Relaxed structures: P-3m1 HfS2(0001) on P-3m1 SnS2(0001)

7 cells of HfS2(0001) on 7 of SnS2(0001), with [4-510] along [5-4-10]; the film is strained by +0.9% and +0.9% in the plane and −0.4% along its normal. The learned potential PET-MAD placed the film on the substrate, for up to three pairs of terminations. DFT then relaxed up to 6 Å on each side of the interface, with the rest of the substrate held and the rest of the film rigid, and the same atoms of each slab alone.

The interface (28 Hf, 112 S and 28 Sn atoms), relaxed in r2SCAN+rVV10:
168
Lattice="-1.832 9.5192 0 -7.3279 -6.3461 0 0 0 57.6" pbc="T T F"
S -7.326 -2.113 6.6
S -3.662 -2.113 6.6
S -5.494 1.06 6.6
S -1.83 1.06 6.6
S -7.326 4.234 6.6
S -3.662 4.234 6.6
S -1.83 7.407 6.6
Sn -7.326 -6.343 8.064
Sn -5.494 -3.17 8.064
Sn -7.326 0.003 8.064
Sn -3.662 0.003 8.064
Sn -5.494 3.176 8.064
Sn -1.83 3.176 8.064
Sn -3.662 6.349 8.064
S -7.328 -4.228 9.527
S -5.496 -1.055 9.527
S -1.832 -1.055 9.527
S -7.328 2.118 9.527
S -3.664 2.118 9.527
S -5.496 5.292 9.527
S -1.832 5.292 9.527
S -7.328 -2.115 12.525
S -3.664 -2.115 12.525
S -5.496 1.058 12.525
S -1.832 1.058 12.525
S -7.328 4.231 12.525
S -3.664 4.231 12.525
S -1.832 7.404 12.525
Sn -5.496 -3.173 13.988
Sn -7.328 0 13.988
Sn -3.664 0 13.988
Sn 0 0 13.988
Sn -5.496 3.173 13.988
Sn -1.832 3.173 13.988
Sn -3.664 6.346 13.988
S -7.328 -4.231 15.452
S -5.496 -1.058 15.452
S -1.832 -1.058 15.452
S -7.328 2.115 15.452
S -3.664 2.115 15.452
S -5.496 5.289 15.452
S -1.832 5.289 15.452
S -7.328 -2.115 18.453
S -3.664 -2.115 18.453
S -5.496 1.058 18.453
S -1.832 1.058 18.453
S -7.328 4.231 18.453
S -3.664 4.231 18.453
S -1.832 7.404 18.453
Sn -5.496 -3.173 19.916
Sn -7.328 0 19.916
Sn -3.664 0 19.916
Sn 0 0 19.916
Sn -5.496 3.173 19.916
Sn -1.832 3.173 19.916
Sn -3.664 6.346 19.916
S -7.328 -4.231 21.38
S -5.496 -1.058 21.38
S -1.832 -1.058 21.38
S -7.328 2.115 21.38
S -3.664 2.115 21.38
S -5.496 5.289 21.38
S -1.832 5.289 21.38
S -7.325 -2.124 24.376
S -3.669 -2.115 24.372
S -5.493 1.049 24.378
S -1.832 1.047 24.378
S -7.331 4.22 24.384
S -3.672 4.216 24.37
S -1.825 7.401 24.373
Sn -5.499 -3.178 25.844
Sn -7.322 -0.009 25.837
Sn -3.664 -0.008 25.843
Sn -9.157 3.164 25.846
Sn -5.498 3.165 25.844
Sn -1.834 3.158 25.832
Sn -3.665 6.342 25.816
S -7.335 -4.241 27.307
S -5.495 -1.068 27.312
S -1.825 -1.066 27.299
S -7.325 2.1 27.309
S -3.673 2.109 27.305
S -5.495 5.293 27.295
S -1.838 5.273 27.28
S -6.18 -2.995 30.606
S -2.785 -1.644 30.616
S -5.663 0.631 30.602
S -2.252 1.993 30.607
S -8.546 2.896 30.61
S -5.132 4.249 30.616
S -1.734 5.622 30.637
Hf -7.49 -4.66 32.027
Hf -4.09 -3.305 32.032
Hf -6.963 -1.034 32.033
Hf -3.566 0.326 32.022
Hf -6.445 2.589 32.027
Hf -3.04 3.949 32.036
Hf -2.522 7.581 32.041
S -4.873 -1.331 33.447
S -1.479 0.034 33.449
S -4.353 2.287 33.447
S -0.945 3.651 33.448
S -7.233 4.557 33.447
S -7.752 0.935 33.45
S -3.833 5.916 33.453
S -6.186 -2.996 36.453
S -2.784 -1.636 36.453
S -5.663 0.63 36.453
S -2.261 1.99 36.453
S -8.542 2.897 36.453
S -5.14 4.257 36.453
S -1.737 5.617 36.453
Hf -7.495 -4.656 37.873
Hf -4.092 -3.296 37.873
Hf -6.971 -1.03 37.873
Hf -3.569 0.33 37.873
Hf -6.448 2.596 37.873
Hf -3.045 3.956 37.873
Hf -2.522 7.583 37.873
S -4.878 -1.333 39.294
S -1.476 0.027 39.294
S -7.757 0.934 39.294
S -4.355 2.294 39.294
S -0.953 3.654 39.294
S -7.234 4.56 39.294
S -3.832 5.92 39.294
S -6.186 -2.996 42.312
S -2.784 -1.636 42.312
S -5.663 0.63 42.312
S -2.261 1.99 42.312
S -8.542 2.897 42.312
S -5.14 4.257 42.312
S -1.737 5.617 42.312
Hf -7.495 -4.656 43.732
Hf -4.092 -3.296 43.732
Hf -6.971 -1.03 43.732
Hf -3.569 0.33 43.732
Hf -6.448 2.596 43.732
Hf -3.045 3.956 43.732
Hf -2.522 7.583 43.732
S -4.878 -1.333 45.153
S -1.476 0.027 45.153
S -7.757 0.934 45.153
S -4.355 2.294 45.153
S -0.953 3.654 45.153
S -7.234 4.56 45.153
S -3.832 5.92 45.153
S -6.182 -3 48.162
S -2.78 -1.64 48.162
S -5.659 0.626 48.162
S -2.256 1.986 48.162
S -8.537 2.893 48.162
S -5.135 4.253 48.162
S -1.733 5.613 48.162
Hf -7.486 -4.664 49.581
Hf -4.083 -3.304 49.581
Hf -6.962 -1.038 49.581
Hf -3.56 0.322 49.581
Hf -6.439 2.589 49.581
Hf -3.036 3.949 49.581
Hf -2.513 7.575 49.581
S -4.873 -1.334 51
S -1.47 0.025 51
S -7.751 0.932 51
S -4.349 2.292 51
S -0.947 3.652 51
S -7.228 4.558 51
S -3.826 5.918 51

The strained slab of P-3m1 HfS2(0001) alone (28 Hf and 56 S atoms), relaxed in r2SCAN+rVV10:
84
Lattice="-1.832 9.5192 0 -7.3279 -6.3461 0 0 0 33.6" pbc="T T F"
S -6.185 -3.005 6.609
S -2.785 -1.644 6.609
S -5.662 0.62 6.608
S -2.26 1.981 6.608
S -8.54 2.889 6.608
S -5.139 4.247 6.609
S -1.736 5.608 6.608
Hf -7.493 -4.668 8.028
Hf -4.09 -3.31 8.03
Hf -6.968 -1.044 8.029
Hf -3.565 0.318 8.03
Hf -6.446 2.582 8.029
Hf -3.044 3.944 8.027
Hf -2.52 7.569 8.025
S -4.878 -1.342 9.448
S -1.474 0.017 9.445
S -7.756 0.925 9.445
S -4.354 2.285 9.447
S -0.953 3.645 9.446
S -7.234 4.551 9.447
S -3.83 5.911 9.446
S -6.186 -2.996 12.445
S -2.784 -1.636 12.445
S -5.663 0.63 12.445
S -2.261 1.99 12.445
S -8.542 2.897 12.445
S -5.14 4.257 12.445
S -1.737 5.617 12.445
Hf -7.495 -4.656 13.865
Hf -4.092 -3.296 13.865
Hf -6.971 -1.03 13.865
Hf -3.569 0.33 13.865
Hf -6.448 2.596 13.865
Hf -3.045 3.956 13.865
Hf -2.522 7.583 13.865
S -4.878 -1.333 15.286
S -1.476 0.027 15.286
S -7.757 0.934 15.286
S -4.355 2.294 15.286
S -0.953 3.654 15.286
S -7.234 4.56 15.286
S -3.832 5.92 15.286
S -6.186 -2.996 18.304
S -2.784 -1.636 18.304
S -5.663 0.63 18.304
S -2.261 1.99 18.304
S -8.542 2.897 18.304
S -5.14 4.257 18.304
S -1.737 5.617 18.304
Hf -7.495 -4.656 19.724
Hf -4.092 -3.296 19.724
Hf -6.971 -1.03 19.724
Hf -3.569 0.33 19.724
Hf -6.448 2.596 19.724
Hf -3.045 3.956 19.724
Hf -2.522 7.583 19.724
S -4.878 -1.333 21.145
S -1.476 0.027 21.145
S -7.757 0.934 21.145
S -4.355 2.294 21.145
S -0.953 3.654 21.145
S -7.234 4.56 21.145
S -3.832 5.92 21.145
S -6.182 -3 24.154
S -2.78 -1.64 24.154
S -5.659 0.626 24.154
S -2.256 1.986 24.154
S -8.537 2.893 24.154
S -5.135 4.253 24.154
S -1.733 5.613 24.154
Hf -7.486 -4.664 25.573
Hf -4.083 -3.304 25.573
Hf -6.962 -1.038 25.573
Hf -3.56 0.322 25.573
Hf -6.439 2.589 25.573
Hf -3.036 3.949 25.573
Hf -2.513 7.575 25.573
S -4.873 -1.334 26.992
S -1.47 0.025 26.992
S -7.751 0.932 26.992
S -4.349 2.292 26.992
S -0.947 3.652 26.992
S -7.228 4.558 26.992
S -3.826 5.918 26.992
